Relaxed structures: P6/mmm TaB2(10-11) on P31c Ge3N4(10-10)

4 cells of TaB2(10-11) on 1 of Ge3N4(10-10), with [1-210] along [0001]; the film is strained by −3.5% and −3.7% in the plane and +1.4% along its normal. The learned potential PET-MAD placed the film on the substrate, for up to three pairs of terminations. DFT then relaxed up to 6 Å on each side of the interface, with the rest of the substrate held and the rest of the film rigid, and the same atoms of each slab alone.

The interface (48 B, 36 Ge, 48 N and 24 Ta atoms), relaxed in r2SCAN+rVV10:
156
Lattice="5.9356 0 0 0 8.2073 0 0 0 48" pbc="T T F"
Ge 5.858 0.799 7.25
N 1.714 1.063 7.396
N 2.252 4.078 7.605
N 0.108 7.285 7.832
N 4.511 1.734 7.88
Ge 2.747 2.467 7.944
N 3.145 6.63 8.222
Ge 1.814 7.738 8.491
Ge 2.812 4.948 9.068
Ge 4.748 6.827 9.054
Ge 4.685 1.698 9.793
N 4.598 5.161 9.78
N 3.068 2.528 9.894
N 1.698 0.004 10.266
N 0.208 2.604 10.301
N 4.726 8.18 10.301
N 1.564 5.278 10.444
Ge 1.727 1.727 10.847
Ge 5.91 4.372 10.78
Ge 1.751 6.816 11.429
Ge 4.731 7.851 12.073
N 0.26 6.886 12.49
N 3.227 6.915 12.507
N 5.563 4.104 12.604
N 1.616 1.777 12.676
N 4.583 1.226 12.994
Ge 5.935 2.436 13.284
Ge 5.935 5.526 13.709
Ge 2.967 1.423 13.869
Ge 2.967 6.54 14.294
N 1.616 5.329 14.584
N 4.583 5.88 14.902
N 2.595 0 14.974
N 0.26 2.811 15.071
N 3.227 2.782 15.088
Ge 1.762 3.767 15.542
Ge 4.73 2.712 16.151
Ge 4.73 5.831 16.734
Ge 2.967 0.245 16.758
N 4.583 1.101 17.025
N 1.767 4.104 17.343
N 4.735 4.104 17.343
N 3.227 6.717 17.326
N 0.26 6.717 17.36
N 1.616 1.101 17.661
Ge 5.935 0.245 17.928
Ge 1.762 5.831 17.952
Ge 1.762 2.712 18.535
Ge 4.73 3.767 19.144
N 0.26 2.782 19.598
N 3.227 2.811 19.615
N 5.563 0 19.712
N 1.616 5.88 19.784
N 4.583 5.329 20.102
Ge 5.935 6.54 20.392
Ge 5.935 1.423 20.816
Ge 2.967 5.526 20.977
Ge 2.967 2.436 21.401
N 1.616 1.226 21.691
N 4.583 1.777 22.009
N 2.595 4.104 22.081
N 0.26 6.915 22.179
N 3.227 6.886 22.195
Ge 1.759 7.862 22.622
Ge 4.733 6.851 23.279
Ge 4.715 1.763 23.834
Ge 2.967 4.379 23.871
N 4.557 5.276 24.243
N 1.736 0.002 24.393
N 3.215 2.637 24.431
N 0.235 2.717 24.353
N 4.782 0.043 24.482
N 1.627 5.226 24.814
Ge 1.69 1.753 24.913
Ge 5.933 4.379 25.11
Ge 1.772 6.851 25.649
Ge 4.766 7.848 26.294
N 1.509 1.706 26.703
N 0.252 6.779 26.777
N 3.101 7.274 26.794
N 5.685 4.099 26.932
N 4.602 1.087 27.487
Ge 0.035 2.393 27.575
Ge 2.666 0.697 27.717
Ta 0.153 5.556 28.323
B 0.247 2.664 29.59
B 1.712 6.675 29.621
B 4.672 6.699 29.586
B 3.193 2.648 29.677
Ta 4.686 0.866 29.928
Ta 3.192 4.958 30.008
Ta 1.753 0.847 30.062
B 1.694 3.274 30.106
B 4.701 3.269 30.095
B 3.2 7.28 30.105
B 0.233 7.226 30.157
B 0.223 0.127 31.645
B 3.218 0.15 31.647
B 1.689 4.284 31.605
B 4.715 4.281 31.606
Ta 0.225 2.471 31.998
Ta 3.208 2.498 32.044
Ta 1.719 6.575 32.035
Ta 4.685 6.567 32.024
B 0.233 4.81 32.322
B 1.719 0.699 32.371
B 4.687 0.7 32.356
B 3.2 4.784 32.369
B 1.715 1.806 33.761
B 4.683 1.803 33.758
B 0.232 5.899 33.761
B 3.199 5.891 33.765
Ta 0.229 0.02 34.145
Ta 3.194 0.001 34.108
Ta 1.719 4.114 34.15
Ta 4.681 4.117 34.151
B 0.231 2.337 34.496
B 3.199 2.337 34.496
B 1.715 6.441 34.496
B 4.683 6.441 34.496
B 0.231 3.418 35.896
B 3.199 3.418 35.896
B 1.715 7.522 35.896
B 4.683 7.522 35.896
Ta 1.715 1.637 36.254
Ta 4.683 1.637 36.254
Ta 0.231 5.741 36.254
Ta 3.199 5.741 36.254
B 1.715 3.961 36.598
B 4.683 3.961 36.598
B 0.231 8.064 36.598
B 3.199 8.064 36.598
B 0.232 0.975 38.002
B 3.199 0.975 38.002
B 1.715 5.078 38.002
B 4.683 5.078 38.002
Ta 0.233 3.299 38.34
Ta 3.2 3.299 38.34
Ta 1.716 7.403 38.34
Ta 4.684 7.403 38.34
B 1.716 1.548 38.679
B 4.684 1.548 38.679
B 0.232 5.651 38.679
B 3.2 5.651 38.679
Ta 0.233 0.863 40.334
Ta 3.201 0.863 40.334
Ta 1.717 4.967 40.334
Ta 4.685 4.967 40.334
B 1.716 2.608 40.562
B 4.684 2.608 40.562
B 0.232 6.712 40.562
B 3.2 6.712 40.562
B 0.232 3.257 40.787
B 3.2 3.257 40.787
B 1.716 7.361 40.787
B 4.684 7.361 40.787

The slab of P31c Ge3N4(10-10) alone (36 Ge and 48 N atoms), relaxed in r2SCAN+rVV10:
84
Lattice="5.9356 0 0 0 8.2073 0 0 0 33.6" pbc="T T F"
Ge 5.858 0.799 6.711
N 1.714 1.063 6.857
N 2.252 4.078 7.066
N 4.511 1.734 7.341
N 0.108 7.285 7.292
Ge 2.747 2.467 7.405
N 3.145 6.63 7.683
Ge 1.814 7.738 7.952
Ge 2.812 4.948 8.528
Ge 4.748 6.827 8.515
N 4.598 5.161 9.24
Ge 4.685 1.698 9.254
N 3.068 2.528 9.355
N 1.698 0.004 9.727
N 0.208 2.604 9.762
N 4.726 8.18 9.761
N 1.564 5.278 9.904
Ge 5.91 4.372 10.241
Ge 1.727 1.727 10.307
Ge 1.751 6.816 10.889
Ge 4.731 7.851 11.534
N 0.26 6.886 11.951
N 3.227 6.915 11.968
N 1.616 1.777 12.137
N 5.563 4.104 12.065
N 4.583 1.226 12.455
Ge 5.935 2.436 12.745
Ge 5.935 5.526 13.169
Ge 2.967 1.423 13.33
Ge 2.967 6.54 13.755
N 1.616 5.329 14.044
N 2.595 0 14.434
N 4.583 5.88 14.362
N 0.26 2.811 14.532
N 3.227 2.782 14.549
Ge 1.762 3.767 15.003
Ge 4.73 2.712 15.612
Ge 2.967 0.245 16.218
Ge 4.73 5.831 16.195
N 4.583 1.101 16.485
N 1.767 4.104 16.804
N 4.735 4.104 16.804
N 0.26 6.717 16.82
N 3.227 6.717 16.787
N 1.616 1.101 17.122
Ge 5.935 0.245 17.389
Ge 1.762 5.831 17.413
Ge 1.762 2.712 17.995
Ge 4.73 3.767 18.605
N 0.26 2.782 19.059
N 3.227 2.811 19.076
N 5.563 0 19.173
N 1.616 5.88 19.245
N 4.583 5.329 19.563
Ge 5.935 6.54 19.853
Ge 5.935 1.423 20.277
Ge 2.967 5.526 20.438
Ge 2.967 2.436 20.862
N 1.616 1.226 21.152
N 4.583 1.777 21.47
N 2.595 4.104 21.542
N 0.26 6.915 21.64
N 3.227 6.886 21.656
Ge 1.763 7.853 22.079
Ge 4.719 6.813 22.722
Ge 4.691 1.726 23.303
Ge 2.935 4.37 23.366
N 4.516 5.287 23.72
N 3.169 2.603 23.846
N 1.77 8.182 23.85
N 4.685 0.002 23.887
N 0.093 2.527 24.263
Ge 1.712 1.699 24.373
N 1.622 5.164 24.355
Ge 5.777 4.937 25.079
Ge 1.783 6.821 25.093
Ge 4.793 7.731 25.663
N 0.186 6.618 25.934
Ge 5.704 2.474 26.217
N 1.534 1.743 26.281
N 3.08 7.29 26.305
N 5.218 4.092 26.557
N 4.666 1.067 26.734
Ge 2.887 0.804 26.874

The strained slab of P6/mmm TaB2(10-11) alone (48 B and 24 Ta atoms), relaxed in r2SCAN+rVV10:
72
Lattice="5.9356 0 0 0 8.2073 0 0 0 25.6" pbc="T T F"
B 0.209 2.445 7.172
B 3.177 2.445 7.172
B 1.693 6.549 7.173
B 4.661 6.549 7.173
B 1.693 3.079 7.391
B 4.661 3.079 7.386
B 0.21 7.183 7.391
B 3.177 7.183 7.391
Ta 1.693 0.722 7.628
Ta 4.661 0.722 7.627
Ta 0.209 4.825 7.628
Ta 3.177 4.825 7.628
B 0.209 0.065 9.3
B 3.177 0.065 9.3
B 1.693 4.169 9.3
B 4.661 4.169 9.3
Ta 0.209 2.421 9.638
Ta 3.177 2.421 9.638
Ta 1.693 6.525 9.639
Ta 4.661 6.525 9.639
B 1.693 0.642 9.972
B 4.661 0.643 9.972
B 0.209 4.746 9.972
B 3.177 4.746 9.972
B 1.693 1.767 11.365
B 4.661 1.767 11.365
B 0.209 5.871 11.365
B 3.177 5.871 11.365
Ta 1.693 4.09 11.748
Ta 4.661 4.09 11.748
Ta 0.209 8.194 11.748
Ta 3.177 8.194 11.748
B 0.209 2.308 12.102
B 3.177 2.308 12.102
B 1.693 6.411 12.102
B 4.661 6.411 12.102
B 0.209 3.389 13.502
B 3.177 3.389 13.502
B 1.693 7.492 13.502
B 4.661 7.492 13.502
Ta 1.693 1.607 13.86
Ta 4.661 1.607 13.86
Ta 0.209 5.711 13.86
Ta 3.177 5.711 13.86
B 1.694 3.931 14.204
B 4.661 3.931 14.204
B 0.21 8.035 14.204
B 3.177 8.035 14.204
B 0.21 0.945 15.607
B 3.178 0.945 15.607
B 1.694 5.049 15.607
B 4.662 5.049 15.607
Ta 0.211 3.269 15.946
Ta 3.179 3.269 15.946
Ta 1.695 7.373 15.946
Ta 4.663 7.373 15.946
B 1.695 1.518 16.285
B 4.662 1.518 16.285
B 0.211 5.622 16.285
B 3.179 5.622 16.285
Ta 0.211 0.833 17.94
Ta 3.179 0.833 17.94
Ta 1.695 4.937 17.94
Ta 4.663 4.937 17.94
B 1.694 2.578 18.168
B 4.662 2.578 18.168
B 0.21 6.682 18.168
B 3.178 6.682 18.168
B 0.21 3.228 18.393
B 3.178 3.228 18.393
B 1.694 7.331 18.393
B 4.662 7.331 18.393
